Relaxed point defects in MgZn3Se4 (P-43m)

Each is one defect in a periodic cell, named by the atoms that it adds and removes. Nearby atoms may have rearranged, and its site needn't be the most stable one. Unless it was free, the lattice is the bulk crystal's, which may come from another functional.

Li in place of one Zn atom (LiMg6Se24Zn17, charge +1), relaxed in r2SCAN:
48
Lattice="-5.7378 -5.7378 5.7378 -5.7378 5.7378 5.7378 -5.7378 0 -11.4757" pbc="T T T"
Se -10.001 4.262 -7.165
Se -7.339 1.39 -7.082
Zn -8.678 -2.632 -5.808
Mg -11.347 -0.033 -5.826
Mg -5.836 -0.013 -5.676
Zn -8.666 2.785 -5.643
Se -12.394 -2.052 -4.552
Se -10.589 -3.677 -4.529
Se -12.913 4.293 -4.283
Se -7.25 -1.498 -4.191
Se -10.074 1.426 -4.187
Zn -2.949 -0.1 -2.99
Zn -11.519 2.869 -2.87
Zn -8.596 0.013 -2.788
Zn -14.644 0.338 -2.506
Li -11.493 -2.867 -2.341
Se -4.275 -1.486 -1.462
Se -7.171 1.505 -1.472
Se -7.215 -4.273 -1.408
Se -10.082 4.226 -1.391
Se -9.945 -1.359 -1.336
Se -12.966 1.542 -1.338
Mg -0.108 0.026 -0.089
Mg -5.711 0.031 -0.01
Zn -8.615 2.795 0.021
Zn -8.633 -2.817 0.055
Mg -11.457 0.023 0.083
Se -10.036 -4.282 1.434
Se -7.172 -1.439 1.449
Se -4.226 1.538 1.399
Se -7.199 4.226 1.421
Se -12.96 -1.49 1.488
Se -10 1.471 1.537
Zn -5.744 -2.876 2.777
Zn -2.83 0.091 2.779
Zn -5.726 2.869 2.826
Zn -11.412 -2.877 2.881
Zn -8.549 0.006 2.87
Zn -11.481 2.844 2.898
Zn -14.052 -0.356 3.269
Se -7.222 -4.382 4.027
Se -4.25 -1.411 4.047
Se -9.929 -1.466 4.272
Se -7.14 1.459 4.281
Zn -8.525 -3.022 5.543
Mg -11.435 -0.043 5.749
Zn -8.53 2.901 5.696
Se -9.942 1.46 7.149

Li in place of one Zn atom (LiMg12Se48Zn35, charge -1), relaxed in r2SCAN:
96
Lattice="5.7378 11.4757 5.7378 5.7378 5.7378 -11.4757 -5.7378 11.4757 -5.7378" pbc="T T T"
Zn 2.864 11.479 -14.339
Zn -0.001 14.355 -14.344
Zn 2.862 22.934 -14.307
Se 4.266 12.946 -12.943
Se 1.469 15.75 -12.949
Se 4.27 18.674 -12.938
Zn 2.882 8.637 -11.454
Mg 0.005 11.475 -11.479
Mg 5.707 11.452 -11.457
Zn 2.858 14.347 -11.48
Mg -0.031 17.224 -11.493
Mg 5.735 17.208 -11.475
Zn 2.858 20.115 -11.493
Mg 5.733 22.952 -11.472
Se 4.241 10.017 -10.016
Se 1.458 12.954 -10.012
Se -1.473 15.74 -9.999
Se 4.271 15.736 -10.002
Se 1.471 18.679 -10.016
Se 7.208 18.675 -10.002
Se 4.279 21.481 -9.997
Zn 2.876 5.749 -8.567
Zn 0.013 8.603 -8.607
Li 5.737 8.597 -8.606
Zn -2.86 11.472 -8.601
Zn 2.875 11.456 -8.642
Zn 0 14.343 -8.611
Zn 5.738 14.324 -8.603
Zn 2.863 17.214 -8.614
Zn 8.616 17.212 -8.594
Zn 5.738 20.084 -8.604
Zn 2.875 22.954 -8.611
Se 4.238 7.186 -7.19
Se 1.469 10.002 -7.205
Se 7.235 10.019 -7.195
Se -1.453 12.941 -7.216
Se 4.264 12.932 -7.204
Se 1.47 15.744 -7.207
Se 7.206 15.736 -7.207
Se 4.273 18.672 -7.206
Se 10.007 18.677 -7.197
Se 1.473 21.48 -7.208
Se 7.199 21.479 -7.214
Se 4.268 24.423 -7.203
Zn 2.875 8.564 -5.752
Mg 5.767 11.452 -5.755
Zn 2.865 2.871 -5.732
Mg 0.001 5.732 -5.73
Zn -2.866 8.606 -5.738
Mg -5.708 11.484 -5.719
Mg 0.001 11.464 -5.741
Zn -2.879 14.303 -5.72
Zn 2.869 14.334 -5.743
Zn 8.616 14.346 -5.728
Mg -0.005 17.204 -5.735
Mg 5.743 17.206 -5.732
Zn 2.876 20.078 -5.739
Se 1.456 7.199 -4.253
Se -1.457 9.99 -4.27
Se 4.265 10.001 -4.276
Se -4.241 12.923 -4.285
Se 1.464 12.942 -4.266
Se 7.205 12.946 -4.265
Se -1.468 15.742 -4.268
Se 4.266 15.737 -4.266
Se 10.003 15.751 -4.263
Se 1.471 18.68 -4.274
Se 7.205 18.674 -4.271
Se 4.273 21.478 -4.273
Zn 0 2.864 -2.853
Zn 2.858 5.728 -2.863
Zn -0.002 8.599 -2.865
Zn 5.739 8.604 -2.882
Zn -2.878 11.487 -2.905
Zn 2.871 11.464 -2.876
Zn -0.014 14.339 -2.863
Zn 5.737 14.334 -2.864
Zn 2.868 17.212 -2.867
Zn 0.007 20.085 -2.87
Se 1.47 4.261 -1.458
Se 4.272 7.204 -1.471
Se 1.472 10.002 -1.465
Se 4.263 12.937 -1.465
Se 1.468 15.744 -1.464
Se 7.189 15.728 -1.463
Se -1.454 18.696 -1.466
Se 4.271 18.674 -1.469
Se 1.474 21.476 -1.478
Zn 2.866 8.595 0.006
Mg 5.741 11.471 -0.001
Zn 2.868 14.343 0.005
Se 1.472 7.195 1.469
Se 4.271 10.006 1.467
Se 7.205 12.937 1.474
Se 4.265 15.74 1.475
Se 1.468 18.685 1.467

Cu in place of one Mg atom (CuMg5Se24Zn18, charge -1), relaxed in r2SCAN:
48
Lattice="-5.7378 -5.7378 5.7378 -5.7378 5.7378 5.7378 -5.7378 0 -11.4757" pbc="T T T"
Zn -8.565 -0.036 -8.646
Se -7.219 1.483 -7.21
Zn -8.654 2.908 -5.775
Zn -8.651 -2.911 -5.722
Mg -5.749 0.011 -5.744
Se -10.075 -4.33 -4.342
Se -7.212 -1.478 -4.274
Se -10.012 1.478 -4.266
Zn -11.456 -2.913 -2.918
Zn -5.736 -2.867 -2.863
Zn -8.611 -0.005 -2.878
Zn -11.522 2.911 -2.909
Zn -2.811 0.027 -2.829
Se -7.214 -4.277 -1.481
Se -10.011 -1.478 -1.479
Se -4.26 -1.463 -1.471
Se -12.952 1.478 -1.484
Se -7.203 1.466 -1.47
Se -10.015 4.273 -1.472
Zn -8.605 -2.873 -0.004
Mg -11.488 0.005 -0.017
Mg -5.724 0.005 0.014
Zn -8.604 2.88 -0.004
Se -1.396 -1.389 1.393
Se -9.995 -4.277 1.475
Se -12.951 -1.463 1.466
Se -7.202 -1.479 1.473
Se -10.007 1.467 1.463
Se -4.258 1.48 1.476
Se -7.197 4.272 1.467
Zn -14.4 0.026 2.824
Zn -11.473 -2.867 2.856
Zn -5.753 -2.91 2.912
Zn -8.6 -0.004 2.871
Zn -5.69 2.908 2.902
Se -7.135 -4.329 4.335
Se -10 -1.477 4.269
Se -4.261 -1.466 4.262
Se -7.201 1.479 4.261
Cu -5.734 -5.726 5.732
Zn -8.559 -2.909 5.715
Mg -11.463 0.01 5.74
Mg -5.737 0 5.734
Zn -8.558 2.909 5.768
Se -7.209 -1.468 7.208
Se -9.992 1.484 7.205
Zn -8.644 -0.038 8.636
Se -10.075 -1.392 10.074

Cu in place of one Mg atom (CuMg5Se24Zn18, charge +1, atomic moments summing to 1.5 μB), relaxed in r2SCAN:
48
Lattice="-5.7378 -5.7378 5.7378 -5.7378 5.7378 5.7378 -5.7378 0 -11.4757" pbc="T T T"
Se -7.237 1.487 -7.184
Zn -8.636 -2.903 -5.772
Mg -5.76 0.003 -5.714
Zn -8.613 2.92 -5.716
Se -10.1 -4.36 -4.363
Se -12.931 -1.469 -4.273
Se -7.247 -1.507 -4.282
Se -10.008 1.502 -4.275
Zn -11.511 -2.919 -2.892
Zn -8.609 -0.006 -2.875
Zn -2.862 -0.022 -2.851
Zn -11.454 2.925 -2.895
Zn -5.732 2.86 -2.861
Se -7.228 -4.273 -1.5
Se -10.01 -1.511 -1.51
Se -4.295 -1.454 -1.469
Se -12.933 1.504 -1.512
Se -7.209 1.459 -1.469
Se -10.01 4.292 -1.463
Se -15.761 -1.351 -1.433
Zn -8.606 -2.873 -0.004
Mg -11.459 0.009 -0.045
Mg -5.753 0.004 0.04
Zn -8.602 2.864 -0.005
Se -1.446 -1.339 1.424
Se -9.985 -4.275 1.491
Se -7.2 -1.515 1.509
Se -12.915 -1.45 1.463
Se -9.998 1.463 1.461
Se -4.281 1.502 1.503
Se -7.2 4.297 1.458
Zn -14.349 -0.024 2.845
Zn -5.699 -2.921 2.889
Zn -8.604 -0.005 2.869
Zn -2.893 0.019 2.89
Zn -11.477 2.86 2.853
Zn -5.754 2.924 2.883
Se -9.969 -1.5 4.277
Se -4.28 -1.47 4.269
Se -7.2 1.501 4.268
Se -7.121 -4.358 4.369
Mg -11.453 0.009 5.708
Mg -5.737 0.02 5.737
Zn -8.592 2.918 5.707
Cu -5.727 5.65 5.724
Zn -8.579 -2.899 5.764
Se -9.971 1.489 7.182
Zn -8.58 0.015 8.579

Cu in place of one Mg atom (CuMg5Se24Zn18, charge +3, atomic moments summing to 1.5 μB), relaxed in r2SCAN:
48
Lattice="-5.7378 -5.7378 5.7378 -5.7378 5.7378 5.7378 -5.7378 0 -11.4757" pbc="T T T"
Zn -8.602 0.043 -8.609
Se -7.24 1.496 -7.189
Zn -8.613 -2.875 -5.781
Mg -5.77 0.004 -5.719
Zn -8.623 2.899 -5.701
Se -10.09 -4.346 -4.36
Se -7.247 -1.503 -4.269
Se -10.003 1.479 -4.275
Se -12.961 -1.465 -4.246
Zn -11.52 -2.894 -2.877
Zn -8.596 -0.014 -2.855
Zn -2.887 -0.038 -2.869
Zn -11.428 2.891 -2.891
Zn -5.733 2.86 -2.866
Se -7.224 -4.275 -1.499
Se -10.003 -1.515 -1.509
Se -4.288 -1.456 -1.458
Se -12.936 1.505 -1.507
Se -7.212 1.471 -1.474
Se -10.014 4.291 -1.47
Se -15.82 -1.363 -1.391
Mg -11.459 0.01 -0.052
Zn -8.605 -2.881 -0.005
Mg -5.755 0.008 0.046
Zn -8.604 2.866 -0.007
Se -1.397 -1.374 1.388
Se -9.987 -4.274 1.489
Se -12.923 -1.455 1.452
Se -7.207 -1.517 1.505
Se -9.996 1.473 1.465
Se -4.277 1.503 1.504
Se -7.198 4.292 1.465
Zn -8.615 -0.014 2.848
Zn -5.69 -2.897 2.869
Zn -14.325 -0.041 2.862
Zn -11.475 2.86 2.86
Zn -5.78 2.894 2.881
Se -4.25 -1.466 4.239
Se -9.964 -1.502 4.263
Se -7.205 1.477 4.267
Se -7.123 -4.347 4.356
Cu -5.739 -5.73 5.738
Mg -11.442 0.005 5.713
Mg -5.736 -0.017 5.736
Zn -8.587 2.891 5.692
Zn -8.598 -2.877 5.776
Se -9.972 1.491 7.187
Zn -8.599 0.043 8.6

Cu in place of one Mg atom (CuMg5Se24Zn18, atomic moments summing to 0.8 μB), relaxed in r2SCAN:
48
Lattice="-5.7378 -5.7378 5.7378 -5.7378 5.7378 5.7378 -5.7378 0 -11.4757" pbc="T T T"
Se -7.247 1.492 -7.186
Zn -8.637 -2.935 -5.745
Mg -5.775 -0.001 -5.73
Zn -8.633 2.945 -5.739
Se -10.049 -4.392 -4.311
Se -12.934 -1.496 -4.277
Se -7.242 -1.505 -4.279
Se -10.014 1.501 -4.282
Zn -11.479 -2.945 -2.901
Zn -8.621 -0.005 -2.886
Zn -2.877 -0.012 -2.882
Zn -11.473 2.939 -2.906
Zn -5.735 2.858 -2.869
Se -7.201 -4.275 -1.468
Se -10.014 -1.503 -1.503
Se -4.295 -1.452 -1.477
Se -12.927 1.495 -1.514
Se -7.215 1.455 -1.472
Se -10.012 4.282 -1.453
Zn -8.608 -2.874 -0.002
Mg -11.466 0.004 -0.035
Mg -5.755 -0.002 0.032
Zn -8.607 2.861 -0.003
Se -1.431 -1.328 1.425
Se -7.204 4.282 1.448
Se -10.014 -4.277 1.463
Se -12.921 -1.453 1.471
Se -7.204 -1.508 1.504
Se -10 1.456 1.469
Se -4.293 1.491 1.503
Zn -5.734 -2.947 2.899
Zn -14.337 -0.012 2.876
Zn -8.598 -0.006 2.882
Zn -2.888 0.004 2.884
Zn -11.479 2.859 2.863
Zn -5.738 2.938 2.897
Se -7.173 -4.393 4.314
Se -9.978 -1.503 4.276
Se -4.281 -1.497 4.273
Se -7.202 1.501 4.276
Cu -5.736 -5.726 5.734
Zn -8.58 -2.934 5.74
Mg -11.442 0.003 5.729
Mg -5.74 0.005 5.736
Zn -8.577 2.951 5.727
Se -9.963 1.499 7.183
Zn -8.593 -0.003 8.586
Se -10.046 -1.34 10.045

Cu in place of one Mg atom (CuMg5Se24Zn18, charge +2, atomic moments summing to 2.2 μB), relaxed in r2SCAN:
48
Lattice="-5.7378 -5.7378 5.7378 -5.7378 5.7378 5.7378 -5.7378 0 -11.4757" pbc="T T T"
Zn -8.597 0.039 -8.61
Se -7.23 1.493 -7.187
Zn -8.612 -2.873 -5.776
Mg -5.759 0 -5.711
Zn -8.623 2.899 -5.698
Se -10.079 -4.346 -4.35
Se -12.958 -1.465 -4.25
Se -7.241 -1.501 -4.267
Se -10.005 1.474 -4.273
Zn -11.511 -2.886 -2.878
Zn -8.6 -0.008 -2.861
Zn -2.88 -0.03 -2.867
Zn -11.427 2.895 -2.889
Zn -5.735 2.855 -2.863
Se -7.221 -4.276 -1.496
Se -9.999 -1.511 -1.504
Se -4.289 -1.457 -1.465
Se -12.933 1.499 -1.504
Se -7.21 1.466 -1.469
Se -10.011 4.292 -1.465
Se -15.815 -1.37 -1.394
Zn -8.605 -2.884 -0.005
Mg -11.453 0.002 -0.04
Mg -5.759 0.002 0.035
Zn -8.605 2.86 -0.006
Se -1.398 -1.377 1.39
Se -9.991 -4.274 1.487
Se -12.921 -1.456 1.457
Se -7.21 -1.513 1.498
Se -9.999 1.468 1.462
Se -4.28 1.498 1.502
Se -7.201 4.293 1.459
Zn -5.699 -2.887 2.87
Zn -14.33 -0.034 2.859
Zn -8.612 -0.01 2.853
Zn -11.476 2.854 2.857
Zn -5.783 2.899 2.882
Se -4.251 -1.465 4.243
Se -7.133 -4.345 4.346
Se -9.97 -1.501 4.261
Se -7.205 1.472 4.266
Cu -5.738 -5.725 5.736
Mg -11.452 0 5.705
Mg -5.736 -0.002 5.735
Zn -8.587 2.895 5.689
Zn -8.6 -2.875 5.772
Se -9.979 1.49 7.184
Zn -8.605 0.04 8.601

Na in place of one Mg atom (Mg5NaSe24Zn18, charge +2, atomic moments summing to 0.7 μB), relaxed in r2SCAN:
48
Lattice="-5.7378 -5.7378 5.7378 -5.7378 5.7378 5.7378 -5.7378 0 -11.4757" pbc="T T T"
Se -7.439 -1.669 -9.764
Se -7.284 1.457 -7.184
Se -10.075 -1.549 -7.112
Zn -8.442 -2.941 -5.887
Mg -5.736 -0.038 -5.789
Mg -11.457 0.008 -5.671
Zn -8.434 2.938 -5.583
Se -7.215 -1.513 -4.331
Se -9.939 1.509 -4.319
Zn -8.564 0.009 -2.949
Zn -2.936 -0.036 -2.882
Zn -11.299 2.957 -2.933
Zn -14.264 0.223 -2.794
Zn -5.631 2.737 -2.787
Zn -11.836 -2.563 -2.566
Se -9.95 -1.527 -1.568
Se -7.206 -4.252 -1.531
Se -4.279 -1.489 -1.463
Se -7.21 1.429 -1.467
Se -12.665 1.519 -1.532
Se -9.915 4.356 -1.54
Se -15.418 -0.865 -0.855
Zn -8.623 2.883 -0.07
Zn -8.613 -2.919 -0.018
Mg -11.312 -0.015 -0.012
Mg -5.734 -0.018 -0.013
Na -0.663 0.014 0.006
Se -15.4 0.868 0.88
Se -10.013 -4.322 1.42
Se -7.258 -1.443 1.423
Se -7.241 4.295 1.449
Se -12.639 -1.549 1.515
Se -9.953 1.508 1.466
Se -4.301 1.475 1.528
Zn -6.147 2.548 2.603
Zn -5.783 -2.805 2.835
Zn -14.103 -0.117 2.787
Zn -11.468 2.873 2.828
Zn -8.649 -0.027 2.869
Zn -3.007 -0.043 2.973
Se -7.479 -4.024 4.08
Se -10.05 -1.443 4.294
Se -7.266 1.417 4.353
Mg -11.52 0.029 5.72
Zn -8.706 -2.794 5.79
Zn -8.71 2.83 5.775
Se -7.315 -1.388 7.247
Se -10.09 1.448 7.267

Na in place of one Mg atom (Mg11NaSe48Zn36, charge -1), relaxed in r2SCAN:
96
Lattice="5.7378 11.4757 5.7378 5.7378 5.7378 -11.4757 -5.7378 11.4757 -5.7378" pbc="T T T"
Se 1.54 18.755 -15.671
Zn 2.877 22.952 -14.334
Se 1.472 15.735 -12.951
Se 4.27 12.93 -12.941
Na 5.734 5.741 -11.464
Zn 2.863 14.34 -11.482
Mg 0.003 17.205 -11.49
Zn 2.874 20.085 -11.477
Se 4.264 9.994 -10.004
Se 1.47 12.936 -10.006
Se -1.466 15.74 -10.012
Se 4.272 15.73 -10.007
Se 1.47 18.677 -10.01
Se 4.264 21.488 -10.004
Zn 5.769 8.604 -8.603
Zn 2.871 11.461 -8.61
Zn -0.009 14.327 -8.607
Zn 5.745 14.336 -8.599
Zn 2.874 17.205 -8.611
Zn 0 20.077 -8.608
Zn 5.738 20.086 -8.612
Zn 2.862 22.948 -8.597
Zn 5.703 25.813 -8.608
Se 4.268 7.2 -7.211
Se 1.463 10.002 -7.202
Se 7.212 10.027 -7.182
Se -1.474 12.939 -7.207
Se 4.265 12.936 -7.203
Se 1.47 15.732 -7.219
Se 7.212 15.731 -7.211
Se 4.28 18.668 -7.215
Se 1.466 21.466 -7.2
Se 7.192 21.498 -7.22
Se 4.256 24.398 -7.183
Mg 0.009 17.204 -5.753
Zn 8.607 20.074 -5.774
Zn 2.869 8.589 -5.745
Mg -0.017 11.468 -5.734
Mg 5.721 11.466 -5.727
Zn -2.867 14.341 -5.705
Zn 2.866 14.34 -5.737
Zn 8.604 14.331 -5.705
Mg 5.754 17.2 -5.739
Zn 2.883 20.069 -5.737
Mg 5.74 22.945 -5.737
Se 1.467 7.201 -4.267
Se -1.477 9.997 -4.266
Se 4.256 9.995 -4.265
Se 1.464 12.939 -4.267
Se 7.177 12.917 -4.254
Se 4.276 15.729 -4.272
Se -1.447 15.765 -4.263
Se 1.482 18.656 -4.297
Se 7.216 18.671 -4.273
Se 4.291 21.466 -4.286
Se 9.933 15.662 -4.201
Zn 2.863 5.724 -2.867
Zn -0.01 8.601 -2.873
Zn -2.873 11.503 -2.871
Zn 2.863 11.468 -2.862
Zn -0.004 14.347 -2.863
Zn 5.738 14.332 -2.854
Zn 2.877 17.21 -2.875
Zn 8.609 17.172 -2.872
Zn 0.032 20.071 -2.871
Zn 5.745 20.066 -2.882
Zn 2.864 22.908 -2.865
Se 1.472 4.256 -1.472
Se 4.27 7.198 -1.473
Se 1.466 9.992 -1.465
Se 4.261 12.931 -1.458
Se 1.47 15.751 -1.474
Se -1.467 18.684 -1.466
Se 4.291 18.662 -1.482
Se 1.528 21.407 -1.538
Se -1.451 12.947 -1.45
Se 7.189 15.729 -1.445
Mg -0.001 5.712 0
Zn 2.875 8.598 0.008
Mg -0.002 11.463 0
Mg 5.737 11.462 0.015
Zn 2.863 14.349 0
Zn 8.593 14.328 0.007
Mg -0.002 17.219 -0.001
Mg 5.737 17.21 0.002
Zn 2.864 20.079 -0.037
Se 1.446 12.949 1.446
Se 1.464 7.192 1.465
Se 4.264 9.994 1.473
Se 7.202 12.932 1.478
Se 4.255 15.76 1.453
Se 1.462 18.689 1.461
Zn 2.865 11.502 2.864
Zn 5.704 14.337 2.867
Zn 2.855 17.217 2.855
Se 4.198 13.006 4.195

Na in place of one Mg atom (Mg11NaSe48Zn36, atomic moments summing to 0.7 μB), relaxed in r2SCAN:
96
Lattice="5.7378 11.4757 5.7378 5.7378 5.7378 -11.4757 -5.7378 11.4757 -5.7378" pbc="T T T"
Se 1.518 18.732 -15.688
Zn 2.859 17.247 -14.347
Se 4.267 12.936 -12.94
Se 1.47 15.738 -12.947
Se 4.281 18.685 -12.926
Se 4.262 24.425 -12.947
Mg 0.002 11.482 -11.47
Mg 5.733 11.457 -11.474
Zn 2.862 14.344 -11.476
Mg 0 17.211 -11.485
Mg 5.731 17.203 -11.476
Zn 2.869 20.085 -11.479
Mg 5.729 22.958 -11.477
Se 4.262 9.996 -10.002
Se 1.467 12.943 -10.002
Se 7.199 12.934 -10.01
Se -1.472 15.742 -10.007
Se 4.266 15.735 -10.004
Se 1.467 18.681 -10.009
Se 7.179 18.693 -10.027
Se 4.256 21.491 -10.005
Se 7.2 24.424 -10.01
Zn 5.771 8.609 -8.61
Zn 2.869 11.468 -8.61
Zn 8.604 11.476 -8.603
Zn -0.008 14.339 -8.602
Zn 5.737 14.337 -8.604
Zn 2.867 17.212 -8.611
Zn 8.596 17.248 -8.613
Zn 5.729 20.089 -8.613
Zn 2.855 22.946 -8.602
Zn 8.597 22.958 -8.612
Zn 5.72 25.806 -8.589
Se 9.932 18.742 -7.275
Se 4.269 7.209 -7.211
Se 1.463 10.005 -7.204
Se 7.208 10.026 -7.186
Se -1.478 12.947 -7.2
Se 4.261 12.94 -7.205
Se 1.47 15.739 -7.215
Se 7.204 15.737 -7.216
Se 4.271 18.677 -7.211
Se 1.459 21.471 -7.202
Se 7.184 21.499 -7.221
Se 4.243 24.4 -7.18
Mg -0.002 17.206 -5.753
Zn 8.606 20.092 -5.775
Mg -0.002 5.745 -5.73
Zn 2.867 8.601 -5.741
Mg -0.015 11.473 -5.731
Mg 5.716 11.467 -5.735
Zn -2.878 14.345 -5.699
Zn 2.86 14.34 -5.738
Zn 8.584 14.33 -5.726
Mg 5.743 17.207 -5.741
Na 11.445 17.179 -5.734
Zn 2.872 20.076 -5.74
Se 1.468 7.206 -4.266
Se -1.48 10.001 -4.263
Se 4.255 10 -4.262
Se 1.461 12.943 -4.265
Se 7.171 12.923 -4.256
Se 4.266 15.737 -4.272
Se -1.455 15.764 -4.261
Se 1.473 18.661 -4.296
Se 7.208 18.685 -4.28
Se 4.275 21.475 -4.279
Se 9.901 15.634 -4.169
Zn 2.859 5.731 -2.864
Zn -0.009 8.606 -2.87
Zn 5.731 8.602 -2.872
Zn 2.858 11.472 -2.864
Zn -0.01 14.348 -2.864
Zn 5.724 14.34 -2.861
Zn 2.866 17.212 -2.873
Zn 8.597 17.214 -2.865
Zn 0.01 20.075 -2.883
Zn 5.741 20.081 -2.877
Zn 2.867 22.947 -2.866
Se 1.545 21.389 -1.555
Se 1.469 4.258 -1.469
Se 4.263 7.201 -1.471
Se 1.464 9.996 -1.467
Se 4.257 12.939 -1.462
Se 7.19 15.736 -1.457
Se 1.463 15.754 -1.475
Se 4.289 18.663 -1.484
Zn 2.865 8.601 0.005
Mg 5.729 11.469 0.01
Zn 8.592 14.343 0.011
Zn 2.853 14.352 -0.002
Zn 2.874 20.077 -0.018
Se 4.254 10.001 1.472
Se 7.192 12.944 1.478
Se 4.251 15.758 1.453
Zn 5.699 14.351 2.875

As in place of one Se atom (AsMg6Se23Zn18, charge +1, atomic moments summing to 1.2 μB), loosely relaxed in r2SCAN:
48
Lattice="-5.7378 -5.7378 5.7378 -5.7378 5.7378 5.7378 -5.7378 0 -11.4757" pbc="T T T"
Se -7.211 -1.46 -9.988
Se -10.012 -1.506 -7.192
Se -7.249 1.456 -7.175
Zn -8.526 -2.899 -5.8
Mg -5.739 0.007 -5.739
Zn -8.629 2.872 -5.73
Se -7.211 -1.481 -4.268
Se -10.01 1.467 -4.278
As -9.935 -4.15 -4.183
Zn -11.56 -2.906 -2.851
Zn -8.612 0.003 -2.876
Zn -2.866 -0.008 -2.871
Zn -11.458 2.87 -2.896
Zn -5.727 2.862 -2.86
Se -7.212 -4.226 -1.492
Se -10.006 -1.494 -1.498
Se -4.261 -1.457 -1.462
Se -15.743 -1.446 -1.458
Se -12.909 1.453 -1.513
Se -7.212 1.473 -1.481
Se -10.008 4.287 -1.493
Mg -0.074 -0.031 -0.05
Zn -8.625 -2.86 0.015
Mg -11.453 -0.001 -0.02
Mg -5.74 0.012 0.002
Zn -8.585 2.868 0.003
Se -12.923 -1.478 1.441
Se -10.008 -4.274 1.474
Se -7.206 -1.471 1.461
Se -9.998 1.474 1.455
Se -4.274 1.469 1.487
Se -7.2 4.278 1.466
Zn -5.74 -2.875 2.848
Zn -14.238 -0.07 2.905
Zn -8.601 -0.002 2.861
Zn -2.884 -0.006 2.879
Zn -11.435 2.891 2.855
Zn -5.747 2.868 2.875
Se -7.218 -4.239 4.268
Se -10.011 -1.46 4.26
Se -7.204 1.465 4.269
Zn -8.637 -2.861 5.742
Mg -11.474 0.004 5.728
Mg -5.745 -0.01 5.741
Zn -8.599 2.866 5.725
Se -7.225 -1.477 7.204
Se -10.004 1.477 7.194
Zn -8.617 -0.003 8.587

As in place of one Se atom (AsMg6Se23Zn18, charge +3), relaxed in r2SCAN:
48
Lattice="-5.7378 -5.7378 5.7378 -5.7378 5.7378 5.7378 -5.7378 0 -11.4757" pbc="T T T"
Se -7.048 -1 -9.781
Se -7.471 1.503 -6.91
Zn -8.332 -2.511 -6.089
Mg -11.496 -0.005 -5.659
Mg -5.823 0.132 -5.609
Zn -8.766 2.997 -5.557
Se -7.241 -1.486 -4.25
Se -12.868 -1.58 -4.235
Se -10.09 1.519 -4.189
As -10.823 -5.246 -3.632
Zn -14.228 -0.027 -2.943
Zn -8.7 -0.024 -2.863
Zn -2.819 0.04 -2.897
Zn -11.521 2.892 -2.874
Zn -11.704 -3.085 -2.661
Se -10.14 4.758 -1.784
Se -10.043 -1.605 -1.558
Se -4.246 -1.418 -1.552
Se -12.916 1.49 -1.471
Se -7.214 1.476 -1.55
Se -7.077 -4.169 -1.404
Mg -11.374 -0.017 -0.086
Mg -5.738 -0.005 -0.065
Zn -8.635 -2.841 0.005
Zn -8.223 2.574 0.301
Se -12.813 -1.49 1.422
Se -7.197 -1.451 1.401
Se -9.979 1.456 1.449
Se -4.289 1.489 1.376
Se -9.952 -4.257 1.479
Se -7.135 4.337 1.459
Zn -5.741 -2.836 2.767
Zn -11.42 2.89 2.805
Zn -5.676 2.869 2.796
Zn -11.364 -2.873 2.882
Zn -8.561 -0.046 2.851
Zn -3.066 0.219 3.018
Zn -13.701 -0.243 3.162
Se -7.181 -4.189 4.204
Se -4.355 -1.439 4.246
Se -7.118 1.449 4.212
Se -9.963 -1.441 4.279
Mg -5.836 5.548 5.318
Zn -8.835 2.61 5.353
Zn -8.578 -2.84 5.734
Mg -11.34 0.056 5.782
Se -9.861 1.549 7.227
Se -9.905 -1.503 9.891

As in place of one Se atom (AsMg6Se23Zn18, charge +2, atomic moments summing to 0.5 μB), relaxed in r2SCAN:
48
Lattice="-5.7378 -5.7378 5.7378 -5.7378 5.7378 5.7378 -5.7378 0 -11.4757" pbc="T T T"
Se -6.587 -0.879 -9.633
Zn -8.591 0.227 -8.518
Se -7.27 1.53 -6.968
Zn -8.301 -2.536 -6.125
Mg -11.42 0.007 -5.715
Mg -5.745 -0.012 -5.612
Zn -8.613 2.976 -5.575
Se -7.294 -1.52 -4.235
Se -10.01 1.505 -4.237
As -10.597 -4.864 -3.75
Zn -2.861 0.013 -2.953
Zn -11.667 -2.863 -2.772
Zn -8.655 0.019 -2.828
Zn -5.72 2.864 -2.832
Zn -11.254 2.868 -2.698
Se -4.289 -1.46 -1.568
Se -7.257 -4.275 -1.49
Se -15.621 -1.489 -1.533
Se -10.063 -1.5 -1.511
Se -7.182 1.435 -1.472
Se -12.912 1.47 -1.543
Se -9.923 4.183 -1.178
Zn -8.645 -2.871 -0.042
Mg -11.47 -0.006 0.012
Mg -5.709 -0.018 -0.018
Zn -8.475 2.746 0.137
Se -7.226 -1.463 1.388
Se -4.214 1.473 1.409
Se -10.005 -4.231 1.477
Se -9.987 1.411 1.502
Se -7.141 4.263 1.514
Se -12.913 -1.424 1.552
Zn -5.755 -2.826 2.736
Zn -11.507 2.789 2.82
Zn -5.65 2.863 2.822
Zn -8.589 -0.075 2.854
Zn -14.351 -0.174 3.026
Se -4.268 -1.413 4.145
Se -7.243 -4.166 4.155
Se -7.115 1.426 4.207
Se -10.01 -1.446 4.281
Zn -8.899 2.528 5.3
Zn -8.606 -2.817 5.707
Mg -11.512 0.003 5.719
Se -7.178 -1.474 7.162
Se -9.976 1.495 7.16
Zn -8.56 0.002 8.498
Mg -11.561 -0.066 11.023
